Relaxed structures from a DFT study of an adlayer of atomic C on Co/Si-terminated CoSi(100)

They can include metastable forms and reference structures, such as a clean host or a free molecule. Learned potentials proposed many of the starting structures, and made any amorphous part.

A slab (CCo48Si48), relaxed in rev-vdW-DF2 with the first 48 atoms held:
97
Lattice="12.4992 0 0 -3.1248 9.3744 0 0 0 22.5" pbc="T T F"
Co 0 2.219 6
Co 6.25 2.219 6
Co 3.125 5.344 6
Co 9.374 5.344 6
Co 0 8.469 6
Co 6.25 8.469 6
Si 0.983 0 6.055
Si 7.232 0 6.055
Si 4.107 3.125 6.055
Si 10.357 3.125 6.055
Si 0.983 6.25 6.055
Si 7.232 6.25 6.055
Si 4.687 0.58 6.874
Si 10.937 0.58 6.874
Co 2.468 1.562 6.929
Co 8.718 1.562 6.929
Si 1.562 3.704 6.874
Si 7.812 3.704 6.874
Co -0.657 4.687 6.929
Co 5.593 4.687 6.929
Si -1.562 6.829 6.874
Si 4.687 6.829 6.874
Co 2.468 7.812 6.929
Co 8.718 7.812 6.929
Co 4.687 2.468 8.21
Co 10.937 2.468 8.21
Co 1.562 5.593 8.21
Co 7.812 5.593 8.21
Co -1.562 8.718 8.21
Co 4.687 8.718 8.21
Si 0.58 1.562 8.264
Si 6.829 1.562 8.264
Si 3.704 4.687 8.264
Si 9.954 4.687 8.264
Si 0.58 7.812 8.264
Si 6.829 7.812 8.264
Co 5.344 0 9.139
Co 11.594 0 9.139
Si 3.125 0.983 9.084
Si 9.374 0.983 9.084
Co 2.219 3.125 9.139
Co 8.469 3.125 9.139
Si 0 4.107 9.084
Si 6.25 4.107 9.084
Co -0.906 6.25 9.139
Co 5.344 6.25 9.139
Si 3.125 7.232 9.084
Si 9.374 7.232 9.084
Co 0.015 2.225 10.435
Co 6.252 2.213 10.415
Co 3.145 5.343 10.422
Co 9.384 5.337 10.442
Co 0.013 8.46 10.419
Co 6.266 8.472 10.422
Si 0.982 0.013 10.498
Si 7.233 0 10.483
Si 4.101 3.128 10.493
Si 10.358 3.137 10.493
Si 0.992 6.239 10.494
Si 7.23 6.265 10.484
Si 4.692 0.564 11.299
Si 10.944 0.586 11.297
Co 2.494 1.529 11.307
Co 8.726 1.541 11.298
Si 7.79 3.686 11.297
Co 5.619 4.671 11.301
Si -1.556 6.844 11.283
Si 4.692 6.827 11.302
Co 2.483 7.789 11.306
Co 8.728 7.81 11.305
Si 1.559 3.681 11.351
Co -0.608 4.686 11.355
Co 4.742 2.481 12.602
Co 10.927 2.506 12.623
Co 1.674 5.623 12.614
Co 7.8 5.636 12.613
Co -1.511 8.738 12.608
Co 4.734 8.747 12.597
Si 6.855 1.538 12.822
Si 3.789 4.675 12.825
Si 9.816 4.753 12.779
Si 0.644 1.584 12.887
Si 0.616 7.791 12.858
Si 6.86 7.825 12.852
C -1.018 4.243 13.35
Co 2.332 3.032 13.432
Co 8.411 3.068 13.404
Co -0.93 6.207 13.384
Co 5.337 6.225 13.411
Co 2.221 9.318 13.402
Co 8.467 9.358 13.399
Si 3.241 0.912 13.482
Si 9.449 0.945 13.463
Si 6.305 4.084 13.49
Si 3.233 7.212 13.483
Si 9.445 7.243 13.475
Si 0.641 4.258 14.067

A slab (CCo48Si48), relaxed in rev-vdW-DF2 with the first 48 atoms held:
97
Lattice="12.4992 0 0 -3.1248 9.3744 0 0 0 22.5" pbc="T T F"
Co 0 2.219 6
Co 6.25 2.219 6
Co 3.125 5.344 6
Co 9.374 5.344 6
Co 0 8.469 6
Co 6.25 8.469 6
Si 0.983 0 6.055
Si 7.232 0 6.055
Si 4.107 3.125 6.055
Si 10.357 3.125 6.055
Si 0.983 6.25 6.055
Si 7.232 6.25 6.055
Si 4.687 0.58 6.874
Si 10.937 0.58 6.874
Co 2.468 1.562 6.929
Co 8.718 1.562 6.929
Si 1.562 3.704 6.874
Si 7.812 3.704 6.874
Co -0.657 4.687 6.929
Co 5.593 4.687 6.929
Si -1.562 6.829 6.874
Si 4.687 6.829 6.874
Co 2.468 7.812 6.929
Co 8.718 7.812 6.929
Co 4.687 2.468 8.21
Co 10.937 2.468 8.21
Co 1.562 5.593 8.21
Co 7.812 5.593 8.21
Co -1.562 8.718 8.21
Co 4.687 8.718 8.21
Si 0.58 1.562 8.264
Si 6.829 1.562 8.264
Si 3.704 4.687 8.264
Si 9.954 4.687 8.264
Si 0.58 7.812 8.264
Si 6.829 7.812 8.264
Co 5.344 0 9.139
Co 11.594 0 9.139
Si 3.125 0.983 9.084
Si 9.374 0.983 9.084
Co 2.219 3.125 9.139
Co 8.469 3.125 9.139
Si 0 4.107 9.084
Si 6.25 4.107 9.084
Co -0.906 6.25 9.139
Co 5.344 6.25 9.139
Si 3.125 7.232 9.084
Si 9.374 7.232 9.084
Co 0.021 2.216 10.411
Co 6.256 2.221 10.423
Co 3.134 5.346 10.429
Co 9.387 5.33 10.437
Co 0.006 8.463 10.424
Co 6.259 8.454 10.426
Si 0.985 0.004 10.481
Si 4.111 3.138 10.493
Si 10.371 3.102 10.454
Si 0.98 6.258 10.493
Si 7.244 6.254 10.529
Si 4.105 9.372 10.492
Si 4.686 0.569 11.3
Si 10.921 0.57 11.281
Co 2.485 1.544 11.298
Co 8.724 1.546 11.289
Si 1.575 3.706 11.296
Si 7.808 3.703 11.31
Co -0.636 4.67 11.297
Co 5.637 4.673 11.314
Si -1.585 6.84 11.319
Si 4.695 6.825 11.301
Co 2.477 7.786 11.314
Co 8.723 7.811 11.343
Co 4.728 2.494 12.601
Co 10.996 2.462 12.59
Co 1.584 5.621 12.621
Co 4.725 8.745 12.611
Co -1.502 8.784 12.604
Si 10.048 4.472 12.727
Co 7.973 5.592 12.712
Si 6.844 1.54 12.825
Si 0.626 1.59 12.821
Si 3.741 4.692 12.842
Si 0.583 7.774 12.855
Si 6.869 7.847 12.898
Co 11.519 0.109 13.442
Co 2.231 3.088 13.395
Co 8.401 3.059 13.431
Co -0.98 6.17 13.447
Co 5.352 6.219 13.396
Co 2.199 9.315 13.401
Si 3.225 0.954 13.467
Si 9.409 0.971 13.481
Si 0.112 4.053 13.479
Si 6.308 4.08 13.487
Si 3.223 7.197 13.469
Si 9.45 7.617 13.708
C 9.61 5.843 13.845

A slab (C4Co48Si48), relaxed in rev-vdW-DF2 with the first 48 atoms held:
100
Lattice="12.4992 0 0 -3.1248 9.3744 0 0 0 22.5" pbc="T T F"
Co 0 2.219 6
Co 6.25 2.219 6
Co 3.125 5.344 6
Co 9.374 5.344 6
Co 0 8.469 6
Co 6.25 8.469 6
Si 0.983 0 6.055
Si 7.232 0 6.055
Si 4.107 3.125 6.055
Si 10.357 3.125 6.055
Si 0.983 6.25 6.055
Si 7.232 6.25 6.055
Si 4.687 0.58 6.874
Si 10.937 0.58 6.874
Co 2.468 1.562 6.929
Co 8.718 1.562 6.929
Si 1.562 3.704 6.874
Si 7.812 3.704 6.874
Co -0.657 4.687 6.929
Co 5.593 4.687 6.929
Si -1.562 6.829 6.874
Si 4.687 6.829 6.874
Co 2.468 7.812 6.929
Co 8.718 7.812 6.929
Co 4.687 2.468 8.21
Co 10.937 2.468 8.21
Co 1.562 5.593 8.21
Co 7.812 5.593 8.21
Co -1.562 8.718 8.21
Co 4.687 8.718 8.21
Si 0.58 1.562 8.264
Si 6.829 1.562 8.264
Si 3.704 4.687 8.264
Si 9.954 4.687 8.264
Si 0.58 7.812 8.264
Si 6.829 7.812 8.264
Co 5.344 0 9.139
Co 11.594 0 9.139
Si 3.125 0.983 9.084
Si 9.374 0.983 9.084
Co 2.219 3.125 9.139
Co 8.469 3.125 9.139
Si 0 4.107 9.084
Si 6.25 4.107 9.084
Co -0.906 6.25 9.139
Co 5.344 6.25 9.139
Si 3.125 7.232 9.084
Si 9.374 7.232 9.084
Si 7.236 0.011 10.43
Co 0.004 2.205 10.423
Co 6.239 2.224 10.433
Co 3.143 5.349 10.425
Co 9.396 5.322 10.412
Co 6.267 8.438 10.421
Co 0.006 8.462 10.431
Si 1.008 0.032 10.509
Si 10.356 3.1 10.469
Si 4.119 3.171 10.527
Si 0.988 6.242 10.456
Si 7.268 6.226 10.471
Si 4.644 0.608 11.318
Si 10.911 0.572 11.284
Co 2.491 1.59 11.341
Co 8.701 1.553 11.299
Si 1.546 3.706 11.27
Si 7.775 3.705 11.316
Co -0.663 4.659 11.293
Si -1.577 6.826 11.316
Si 4.675 6.835 11.301
Co 2.454 7.811 11.295
Co 8.804 7.82 11.289
Co 5.618 4.746 11.375
Co 4.66 8.738 12.544
Co 10.934 2.427 12.629
Co 1.598 5.602 12.592
Si 6.982 7.736 12.6
Co 4.821 2.551 12.701
Co 8.001 5.594 12.654
Co -1.4 8.757 12.687
Si 6.822 1.392 12.756
Si 10.003 4.43 12.787
Si 0.604 7.589 12.774
Si 0.595 1.615 12.898
Si 3.78 4.841 12.943
Co 2.151 3.27 13.416
Co -1.021 6.098 13.449
Co 2.089 9.265 13.448
Co 11.467 0.07 13.453
Co 8.292 3.01 13.483
Si 0.046 4.054 13.482
Si 3.114 7.233 13.505
Co 5.3 6.608 13.598
Si 9.365 1.053 13.676
Si 3.162 1.403 13.699
Si 9.471 7.613 13.69
C 6.406 2.887 13.787
Si 6.302 4.687 13.834
C 9.585 5.844 13.866
C 0.216 9.015 13.86
C 6.094 8.606 13.973

A slab (C4Co48Si48), relaxed in rev-vdW-DF2 with the first 48 atoms held:
100
Lattice="12.4992 0 0 -3.1248 9.3744 0 0 0 22.5" pbc="T T F"
Co 0 2.219 6
Co 6.25 2.219 6
Co 3.125 5.344 6
Co 9.374 5.344 6
Co 0 8.469 6
Co 6.25 8.469 6
Si 0.983 0 6.055
Si 7.232 0 6.055
Si 4.107 3.125 6.055
Si 10.357 3.125 6.055
Si 0.983 6.25 6.055
Si 7.232 6.25 6.055
Si 4.687 0.58 6.874
Si 10.937 0.58 6.874
Co 2.468 1.562 6.929
Co 8.718 1.562 6.929
Si 1.562 3.704 6.874
Si 7.812 3.704 6.874
Co -0.657 4.687 6.929
Co 5.593 4.687 6.929
Si -1.562 6.829 6.874
Si 4.687 6.829 6.874
Co 2.468 7.812 6.929
Co 8.718 7.812 6.929
Co 4.687 2.468 8.21
Co 10.937 2.468 8.21
Co 1.562 5.593 8.21
Co 7.812 5.593 8.21
Co -1.562 8.718 8.21
Co 4.687 8.718 8.21
Si 0.58 1.562 8.264
Si 6.829 1.562 8.264
Si 3.704 4.687 8.264
Si 9.954 4.687 8.264
Si 0.58 7.812 8.264
Si 6.829 7.812 8.264
Co 5.344 0 9.139
Co 11.594 0 9.139
Si 3.125 0.983 9.084
Si 9.374 0.983 9.084
Co 2.219 3.125 9.139
Co 8.469 3.125 9.139
Si 0 4.107 9.084
Si 6.25 4.107 9.084
Co -0.906 6.25 9.139
Co 5.344 6.25 9.139
Si 3.125 7.232 9.084
Si 9.374 7.232 9.084
Co 0.008 2.225 10.436
Co 6.248 2.197 10.416
Co 9.378 5.328 10.426
Co 3.147 5.352 10.42
Co -0.002 8.451 10.435
Co 6.265 8.477 10.417
Si 0.968 0.029 10.467
Si 4.104 3.143 10.477
Si 10.359 3.137 10.486
Si 0.992 6.262 10.496
Si 7.223 6.274 10.473
Si 4.113 9.371 10.483
Si 4.641 0.568 11.306
Si 10.91 0.568 11.345
Co 2.511 1.574 11.316
Co 8.763 1.563 11.334
Si 1.562 3.719 11.307
Si 7.779 3.701 11.265
Co -0.612 4.7 11.348
Co 5.612 4.689 11.278
Si -1.586 6.831 11.271
Si 4.687 6.821 11.337
Co 2.529 7.804 11.349
Co 8.719 7.806 11.285
Co 4.742 2.529 12.599
Co 10.924 2.544 12.649
Co 1.651 5.638 12.635
Co 7.806 5.627 12.583
Co -1.653 8.763 12.582
Co 4.766 8.769 12.622
Si 6.715 1.565 12.712
Si 0.518 1.69 12.758
Si 9.794 4.71 12.788
Si 0.405 7.936 12.806
Si 3.821 4.716 12.875
Si 6.931 7.85 12.869
C 2.188 1.06 13.297
C 2.086 7.368 13.334
C 8.369 1.135 13.37
Co 2.314 3.035 13.409
Co 8.355 3.059 13.377
C -1.018 4.28 13.366
Co -1.006 6.211 13.372
Co 5.463 6.196 13.43
Co 2.193 9.282 13.392
Co 8.554 9.31 13.442
Si 6.306 4.087 13.502
Si 9.398 7.191 13.494
Si 3.751 7.337 14.047
Si 10.002 1.093 14.133
Si 0.646 4.265 14.068
Si 3.763 1.263 14.203

A slab (C4Co48Si48), relaxed in rev-vdW-DF2 with the first 48 atoms held:
100
Lattice="12.4992 0 0 -3.1248 9.3744 0 0 0 22.5" pbc="T T F"
Co 0 2.219 6
Co 6.25 2.219 6
Co 3.125 5.344 6
Co 9.374 5.344 6
Co 0 8.469 6
Co 6.25 8.469 6
Si 0.983 0 6.055
Si 7.232 0 6.055
Si 4.107 3.125 6.055
Si 10.357 3.125 6.055
Si 0.983 6.25 6.055
Si 7.232 6.25 6.055
Si 4.687 0.58 6.874
Si 10.937 0.58 6.874
Co 2.468 1.562 6.929
Co 8.718 1.562 6.929
Si 1.562 3.704 6.874
Si 7.812 3.704 6.874
Co -0.657 4.687 6.929
Co 5.593 4.687 6.929
Si -1.562 6.829 6.874
Si 4.687 6.829 6.874
Co 2.468 7.812 6.929
Co 8.718 7.812 6.929
Co 4.687 2.468 8.21
Co 10.937 2.468 8.21
Co 1.562 5.593 8.21
Co 7.812 5.593 8.21
Co -1.562 8.718 8.21
Co 4.687 8.718 8.21
Si 0.58 1.562 8.264
Si 6.829 1.562 8.264
Si 3.704 4.687 8.264
Si 9.954 4.687 8.264
Si 0.58 7.812 8.264
Si 6.829 7.812 8.264
Co 5.344 0 9.139
Co 11.594 0 9.139
Si 3.125 0.983 9.084
Si 9.374 0.983 9.084
Co 2.219 3.125 9.139
Co 8.469 3.125 9.139
Si 0 4.107 9.084
Si 6.25 4.107 9.084
Co -0.906 6.25 9.139
Co 5.344 6.25 9.139
Si 3.125 7.232 9.084
Si 9.374 7.232 9.084
Co 0.001 2.215 10.436
Co 6.238 2.19 10.422
Co 3.149 5.346 10.407
Co 9.384 5.338 10.417
Si 1.006 6.218 10.449
Co 0.002 8.455 10.429
Co 6.272 8.462 10.427
Si 0.992 0.037 10.53
Si 4.103 3.146 10.508
Si 10.351 3.146 10.473
Si 7.246 6.242 10.454
Si 4.125 9.368 10.464
Si 4.653 0.573 11.312
Si 10.923 0.607 11.314
Co 2.484 1.565 11.35
Co 8.698 1.564 11.307
Si 1.525 3.689 11.332
Si 7.751 3.701 11.276
Co -0.633 4.693 11.324
Co 5.61 4.689 11.317
Si -1.567 6.845 11.284
Si 4.689 6.824 11.301
Co 2.506 7.804 11.28
Co 8.775 7.831 11.293
Co 4.769 2.469 12.644
Co 10.873 2.557 12.621
Co 1.686 5.621 12.581
Co 7.84 5.641 12.605
Co 4.783 8.737 12.639
Si 0.641 7.602 12.684
Si 6.932 7.694 12.653
Co -1.433 8.717 12.704
Si 6.833 1.382 12.785
Si 9.817 4.713 12.768
Si 0.589 1.649 12.943
Si 3.835 4.759 12.868
Co 2.247 3.224 13.442
C -0.997 4.241 13.361
Co -0.975 6.172 13.402
Co 8.218 3.159 13.455
Co 5.265 6.402 13.508
Si 3.17 7.213 13.502
Si 9.439 7.232 13.493
Co 2.097 9.236 13.461
Co 8.384 9.358 13.45
Si 9.383 1.268 13.63
Si 3.15 1.322 13.73
C 6.305 2.942 13.651
C 0.205 8.932 13.863
C 6.427 8.884 13.931
Si 6.457 4.687 14.119
Si 0.609 4.423 14.182

A slab (C4Co48Si48), relaxed in rev-vdW-DF2 with the first 48 atoms held:
100
Lattice="12.4992 0 0 -3.1248 9.3744 0 0 0 22.5" pbc="T T F"
Co 0 2.219 6
Co 6.25 2.219 6
Co 3.125 5.344 6
Co 9.374 5.344 6
Co 0 8.469 6
Co 6.25 8.469 6
Si 0.983 0 6.055
Si 7.232 0 6.055
Si 4.107 3.125 6.055
Si 10.357 3.125 6.055
Si 0.983 6.25 6.055
Si 7.232 6.25 6.055
Si 4.687 0.58 6.874
Si 10.937 0.58 6.874
Co 2.468 1.562 6.929
Co 8.718 1.562 6.929
Si 1.562 3.704 6.874
Si 7.812 3.704 6.874
Co -0.657 4.687 6.929
Co 5.593 4.687 6.929
Si -1.562 6.829 6.874
Si 4.687 6.829 6.874
Co 2.468 7.812 6.929
Co 8.718 7.812 6.929
Co 4.687 2.468 8.21
Co 10.937 2.468 8.21
Co 1.562 5.593 8.21
Co 7.812 5.593 8.21
Co -1.562 8.718 8.21
Co 4.687 8.718 8.21
Si 0.58 1.562 8.264
Si 6.829 1.562 8.264
Si 3.704 4.687 8.264
Si 9.954 4.687 8.264
Si 0.58 7.812 8.264
Si 6.829 7.812 8.264
Co 5.344 0 9.139
Co 11.594 0 9.139
Si 3.125 0.983 9.084
Si 9.374 0.983 9.084
Co 2.219 3.125 9.139
Co 8.469 3.125 9.139
Si 0 4.107 9.084
Si 6.25 4.107 9.084
Co -0.906 6.25 9.139
Co 5.344 6.25 9.139
Si 3.125 7.232 9.084
Si 9.374 7.232 9.084
Co 0.008 2.205 10.423
Co 6.257 2.205 10.423
Co 3.124 5.325 10.431
Co 9.374 5.325 10.431
Co 0.015 8.467 10.407
Co 6.265 8.467 10.407
Si 4.127 3.129 10.472
Si 10.377 3.129 10.472
Si 0.986 6.281 10.503
Si 7.235 6.282 10.503
Si -2.129 9.35 10.456
Si 4.121 9.351 10.456
Si 4.675 0.57 11.303
Si 10.925 0.571 11.303
Co 2.513 1.563 11.274
Co 8.763 1.563 11.274
Si 1.527 3.716 11.303
Si 7.777 3.716 11.303
Co -0.654 4.706 11.324
Co 5.595 4.705 11.324
Si -1.592 6.842 11.29
Si 4.658 6.843 11.29
Co 2.472 7.807 11.356
Co 8.722 7.807 11.356
Si 0.65 1.414 12.638
Si 6.9 1.414 12.638
Co -1.482 8.764 12.589
Co 4.767 8.764 12.589
Co 4.78 2.497 12.659
Co 11.03 2.497 12.659
Co 1.623 5.611 12.651
Co 7.872 5.611 12.651
Si 3.72 4.535 12.778
Si 9.97 4.536 12.779
Si 0.627 7.869 12.911
Si 6.877 7.868 12.911
Co 2.089 3.027 13.446
Co 8.339 3.027 13.446
Co 5.227 0.14 13.501
Co 11.476 0.139 13.5
Si 3.143 0.974 13.504
Si 9.393 0.974 13.504
Co -1.096 6.344 13.47
Co 5.153 6.343 13.47
C 3.203 6.107 13.607
C 9.451 6.106 13.607
Si -0.001 4.437 13.656
Si 6.248 4.436 13.655
C 0.176 2.663 13.893
C 6.425 2.662 13.894
Si 3.352 7.838 14.099
Si 9.602 7.838 14.098

A slab (C6Co48Si48), relaxed in rev-vdW-DF2 with the first 48 atoms held:
102
Lattice="12.4992 0 0 -3.1248 9.3744 0 0 0 22.5" pbc="T T F"
Co 0 2.219 6
Co 6.25 2.219 6
Co 3.125 5.344 6
Co 9.374 5.344 6
Co 0 8.469 6
Co 6.25 8.469 6
Si 0.983 0 6.055
Si 7.232 0 6.055
Si 4.107 3.125 6.055
Si 10.357 3.125 6.055
Si 0.983 6.25 6.055
Si 7.232 6.25 6.055
Si 4.687 0.58 6.874
Si 10.937 0.58 6.874
Co 2.468 1.562 6.929
Co 8.718 1.562 6.929
Si 1.562 3.704 6.874
Si 7.812 3.704 6.874
Co -0.657 4.687 6.929
Co 5.593 4.687 6.929
Si -1.562 6.829 6.874
Si 4.687 6.829 6.874
Co 2.468 7.812 6.929
Co 8.718 7.812 6.929
Co 4.687 2.468 8.21
Co 10.937 2.468 8.21
Co 1.562 5.593 8.21
Co 7.812 5.593 8.21
Co -1.562 8.718 8.21
Co 4.687 8.718 8.21
Si 0.58 1.562 8.264
Si 6.829 1.562 8.264
Si 3.704 4.687 8.264
Si 9.954 4.687 8.264
Si 0.58 7.812 8.264
Si 6.829 7.812 8.264
Co 5.344 0 9.139
Co 11.594 0 9.139
Si 3.125 0.983 9.084
Si 9.374 0.983 9.084
Co 2.219 3.125 9.139
Co 8.469 3.125 9.139
Si 0 4.107 9.084
Si 6.25 4.107 9.084
Co -0.906 6.25 9.139
Co 5.344 6.25 9.139
Si 3.125 7.232 9.084
Si 9.374 7.232 9.084
Co 0.016 2.216 10.441
Co 6.266 2.216 10.441
Co 3.107 5.344 10.398
Co 9.357 5.343 10.398
Co 0.007 8.465 10.415
Co 6.257 8.465 10.415
Si 0.974 0.012 10.493
Si 7.224 0.012 10.493
Si 4.113 3.119 10.474
Si 10.362 3.119 10.474
Si 0.963 6.245 10.536
Si 7.212 6.245 10.536
Si 1.531 3.728 11.275
Si 7.781 3.728 11.275
Co -0.645 4.686 11.283
Co 5.604 4.685 11.283
Si -1.552 6.857 11.269
Si 4.698 6.857 11.269
Co 2.477 7.762 11.316
Co 8.727 7.762 11.316
Si 4.65 0.509 11.358
Si 10.9 0.509 11.358
Co 2.511 1.578 11.357
Co 8.76 1.578 11.357
Co 4.75 2.45 12.583
Co 10.999 2.451 12.584
Si 3.712 4.837 12.607
Si 9.963 4.836 12.607
Co -1.548 8.761 12.608
Co 4.701 8.761 12.608
Si 0.554 1.608 12.746
Si 6.804 1.606 12.745
Co 1.537 5.503 12.783
Co 7.788 5.503 12.782
Si 0.622 7.82 12.914
Si 6.872 7.819 12.914
C 2.237 1.117 13.346
C 8.486 1.117 13.347
Co 2.409 3.142 13.439
Co 8.659 3.142 13.439
Co -1.017 6.281 13.445
Co 5.233 6.28 13.444
Co 2.303 9.27 13.435
Co 8.553 9.27 13.434
Si 3.169 7.203 13.529
Si 9.418 7.202 13.528
C 1.021 4.136 13.933
C 7.271 4.135 13.933
Si -0.801 4.163 14.193
Si 5.449 4.162 14.19
Si 3.828 1.106 14.318
Si 10.078 1.105 14.319
C 4.112 2.92 14.45
C 10.363 2.919 14.45

A slab (C6Co48Si48), relaxed in rev-vdW-DF2 with the first 48 atoms held:
102
Lattice="12.4992 0 0 -3.1248 9.3744 0 0 0 22.5" pbc="T T F"
Co 0 2.219 6
Co 6.25 2.219 6
Co 3.125 5.344 6
Co 9.374 5.344 6
Co 0 8.469 6
Co 6.25 8.469 6
Si 0.983 0 6.055
Si 7.232 0 6.055
Si 4.107 3.125 6.055
Si 10.357 3.125 6.055
Si 0.983 6.25 6.055
Si 7.232 6.25 6.055
Si 4.687 0.58 6.874
Si 10.937 0.58 6.874
Co 2.468 1.562 6.929
Co 8.718 1.562 6.929
Si 1.562 3.704 6.874
Si 7.812 3.704 6.874
Co -0.657 4.687 6.929
Co 5.593 4.687 6.929
Si -1.562 6.829 6.874
Si 4.687 6.829 6.874
Co 2.468 7.812 6.929
Co 8.718 7.812 6.929
Co 4.687 2.468 8.21
Co 10.937 2.468 8.21
Co 1.562 5.593 8.21
Co 7.812 5.593 8.21
Co -1.562 8.718 8.21
Co 4.687 8.718 8.21
Si 0.58 1.562 8.264
Si 6.829 1.562 8.264
Si 3.704 4.687 8.264
Si 9.954 4.687 8.264
Si 0.58 7.812 8.264
Si 6.829 7.812 8.264
Co 5.344 0 9.139
Co 11.594 0 9.139
Si 3.125 0.983 9.084
Si 9.374 0.983 9.084
Co 2.219 3.125 9.139
Co 8.469 3.125 9.139
Si 0 4.107 9.084
Si 6.25 4.107 9.084
Co -0.906 6.25 9.139
Co 5.344 6.25 9.139
Si 3.125 7.232 9.084
Si 9.374 7.232 9.084
Co 0.038 2.211 10.387
Co 6.273 2.246 10.438
Si 10.359 3.155 10.433
Co 3.109 5.35 10.411
Co 9.373 5.351 10.418
Co 6.248 8.429 10.436
Co 0.021 8.477 10.415
Si 0.992 0.003 10.474
Si 7.224 0.032 10.479
Si 4.115 3.143 10.47
Si 7.22 6.224 10.546
Si 0.963 6.274 10.506
Si 10.913 0.502 11.277
Co 2.512 1.588 11.335
Co 8.753 1.574 11.325
Si 1.528 3.72 11.293
Si 7.815 3.739 11.277
Co -0.671 4.674 11.331
Co 5.576 4.704 11.33
Si -1.555 6.83 11.314
Si 4.67 6.854 11.284
Co 2.494 7.824 11.294
Si 4.657 0.561 11.355
Co 8.769 7.749 11.391
Co 11.037 2.409 12.422
Co 4.759 2.503 12.574
Co 1.537 5.626 12.614
Co -1.479 8.809 12.596
Co 4.643 8.843 12.634
Si 3.617 4.803 12.719
Si 0.548 1.57 12.759
Si 6.833 1.683 12.767
Co 7.768 5.47 12.814
Si 6.66 7.976 12.825
Si 0.692 7.895 12.9
Si 10.084 4.806 12.981
C 2.274 1.121 13.309
C 8.568 1.151 13.346
Co 2.211 3.101 13.442
Co 8.62 3.129 13.407
Co -0.793 6.274 13.394
C 8.28 7.292 13.354
Co 8.496 9.265 13.385
Co 5.148 6.342 13.461
Si 3.103 7.251 13.526
Co 2.312 9.364 13.456
Si -0.061 4.037 13.647
C 7.188 4.07 13.875
Si 9.969 7.411 14.006
C 10.642 3.232 14.141
Si 3.828 1.224 14.321
Si 10.2 1.364 14.307
C 4.005 3.087 14.335
Si 5.41 4.287 14.288

A slab (C6Co48Si48), relaxed in rev-vdW-DF2 with the first 48 atoms held:
102
Lattice="12.4992 0 0 -3.1248 9.3744 0 0 0 22.5" pbc="T T F"
Co 0 2.219 6
Co 6.25 2.219 6
Co 3.125 5.344 6
Co 9.374 5.344 6
Co 0 8.469 6
Co 6.25 8.469 6
Si 0.983 0 6.055
Si 7.232 0 6.055
Si 4.107 3.125 6.055
Si 10.357 3.125 6.055
Si 0.983 6.25 6.055
Si 7.232 6.25 6.055
Si 4.687 0.58 6.874
Si 10.937 0.58 6.874
Co 2.468 1.562 6.929
Co 8.718 1.562 6.929
Si 1.562 3.704 6.874
Si 7.812 3.704 6.874
Co -0.657 4.687 6.929
Co 5.593 4.687 6.929
Si -1.562 6.829 6.874
Si 4.687 6.829 6.874
Co 2.468 7.812 6.929
Co 8.718 7.812 6.929
Co 4.687 2.468 8.21
Co 10.937 2.468 8.21
Co 1.562 5.593 8.21
Co 7.812 5.593 8.21
Co -1.562 8.718 8.21
Co 4.687 8.718 8.21
Si 0.58 1.562 8.264
Si 6.829 1.562 8.264
Si 3.704 4.687 8.264
Si 9.954 4.687 8.264
Si 0.58 7.812 8.264
Si 6.829 7.812 8.264
Co 5.344 0 9.139
Co 11.594 0 9.139
Si 3.125 0.983 9.084
Si 9.374 0.983 9.084
Co 2.219 3.125 9.139
Co 8.469 3.125 9.139
Si 0 4.107 9.084
Si 6.25 4.107 9.084
Co -0.906 6.25 9.139
Co 5.344 6.25 9.139
Si 3.125 7.232 9.084
Si 9.374 7.232 9.084
Co 0.044 2.231 10.388
Co 6.275 2.235 10.427
Si 10.359 3.147 10.423
Co 9.357 5.341 10.41
Co 3.118 5.363 10.441
Co 6.262 8.444 10.404
Co 0.007 8.463 10.426
Si 0.975 0.024 10.463
Si 7.244 0.015 10.491
Si 4.11 3.151 10.502
Si 0.962 6.274 10.488
Si 7.208 6.224 10.561
Si 4.668 0.547 11.299
Si 10.899 0.483 11.331
Co 2.51 1.586 11.343
Co 8.765 1.58 11.312
Si 1.545 3.739 11.29
Si 7.801 3.719 11.295
Co -0.692 4.684 11.32
Si -1.583 6.835 11.284
Si 4.709 6.869 11.312
Co 2.533 7.815 11.341
Co 8.738 7.763 11.31
Co 5.583 4.678 11.374
Co 11.034 2.429 12.42
Co 4.798 2.408 12.563
Co 1.393 5.644 12.627
Co -1.6 8.809 12.585
Co 4.81 8.852 12.628
Si 0.556 1.641 12.728
Si 6.858 1.589 12.793
Si 3.553 5.029 12.803
Co 7.844 5.495 12.786
Si 0.465 7.957 12.807
Si 10.055 4.747 12.909
Si 6.95 7.832 12.927
C 2.242 1.107 13.315
C 8.634 1.163 13.337
C 2.143 7.301 13.316
Co 2.273 3.136 13.419
Co 8.628 3.104 13.421
Co -0.962 6.3 13.386
Co 5.34 6.304 13.435
Co 2.264 9.266 13.412
Co 8.579 9.304 13.425
Si 9.434 7.197 13.517
Si -0.1 4.068 13.641
Si 5.489 4.168 14.033
C 7.314 4.175 13.961
C 10.629 3.246 14.152
Si 3.74 7.573 14.174
Si 3.822 1.215 14.291
Si 10.242 1.355 14.334
C 4.044 3.065 14.311
